Relaxed structures: Fm-3m PbS(111) on Pmn21 Cu3AsS4(010)

6 cells of PbS(111) on 2 of Cu3AsS4(010), with [1-21] along [100]; the film is strained by +0.8% and −3.1% in the plane and +1.6% along its normal. The learned potential PET-MAD placed the film on the substrate, for up to three pairs of terminations. DFT then relaxed up to 6 Å on each side of the interface, with the rest of the substrate held and the rest of the film rigid, and the same atoms of each slab alone.

The strained slab of Fm-3m PbS(111) alone (42 Pb and 42 S atoms), relaxed in r2SCAN+rVV10:
84
Lattice="0 7.3351 0 -12.2147 0 0 0 0 38.4" pbc="T T F"
Pb -10.513 3.376 7.328
Pb -6.443 3.376 7.328
Pb -2.372 3.376 7.328
S -0.335 4.65 8.625
S -8.478 4.652 8.624
S -4.407 4.652 8.624
S -10.514 1.217 8.839
S -6.442 1.218 8.839
S -2.37 1.218 8.839
Pb -8.478 2.33 10.479
Pb -4.406 2.33 10.478
Pb -0.335 2.329 10.48
Pb -10.514 6.063 10.502
Pb -6.443 6.064 10.502
Pb -2.371 6.063 10.502
S -8.479 7.235 12.165
S -4.407 7.235 12.165
S -0.336 7.234 12.165
S -10.515 3.714 12.284
S -6.444 3.715 12.284
S -2.372 3.714 12.284
Pb -10.516 1.252 13.971
Pb -6.444 1.252 13.971
Pb -2.373 1.252 13.971
Pb -8.48 4.919 13.971
Pb -4.408 4.919 13.971
Pb -0.337 4.919 13.971
S -8.48 2.474 15.714
S -4.408 2.474 15.714
S -0.337 2.474 15.714
S -10.516 6.142 15.714
S -6.444 6.142 15.714
S -2.373 6.142 15.714
Pb -8.48 0.029 17.457
Pb -4.408 0.029 17.457
Pb -0.337 0.029 17.457
Pb -10.516 3.697 17.457
Pb -6.444 3.697 17.457
Pb -2.373 3.697 17.457
S -10.516 1.252 19.2
S -6.444 1.252 19.2
S -2.373 1.252 19.2
S -8.48 4.919 19.2
S -4.408 4.919 19.2
S -0.337 4.919 19.2
Pb -8.48 2.474 20.943
Pb -4.408 2.474 20.943
Pb -0.337 2.474 20.943
Pb -10.516 6.142 20.943
Pb -6.444 6.142 20.943
Pb -2.373 6.142 20.943
S -8.48 0.029 22.686
S -4.408 0.029 22.686
S -0.337 0.029 22.686
S -10.516 3.697 22.686
S -6.444 3.697 22.686
S -2.373 3.697 22.686
Pb -10.516 1.252 24.429
Pb -6.444 1.252 24.429
Pb -2.373 1.252 24.429
Pb -8.48 4.919 24.429
Pb -4.408 4.919 24.429
Pb -0.337 4.919 24.429
S -10.518 6.119 26.122
S -6.447 6.119 26.122
S -2.375 6.119 26.122
S -8.479 2.613 26.252
S -4.408 2.613 26.252
S -0.336 2.613 26.252
Pb -8.484 0.146 27.924
Pb -4.412 0.146 27.924
Pb -0.34 0.146 27.924
Pb -10.511 3.766 27.942
Pb -6.439 3.766 27.942
Pb -2.368 3.766 27.942
S -10.521 1.256 29.569
S -6.449 1.256 29.569
S -2.378 1.256 29.569
S -8.479 5.234 29.826
S -4.407 5.234 29.826
S -0.336 5.234 29.826
Pb -10.511 6.491 31.142
Pb -6.44 6.491 31.142
Pb -2.368 6.491 31.142
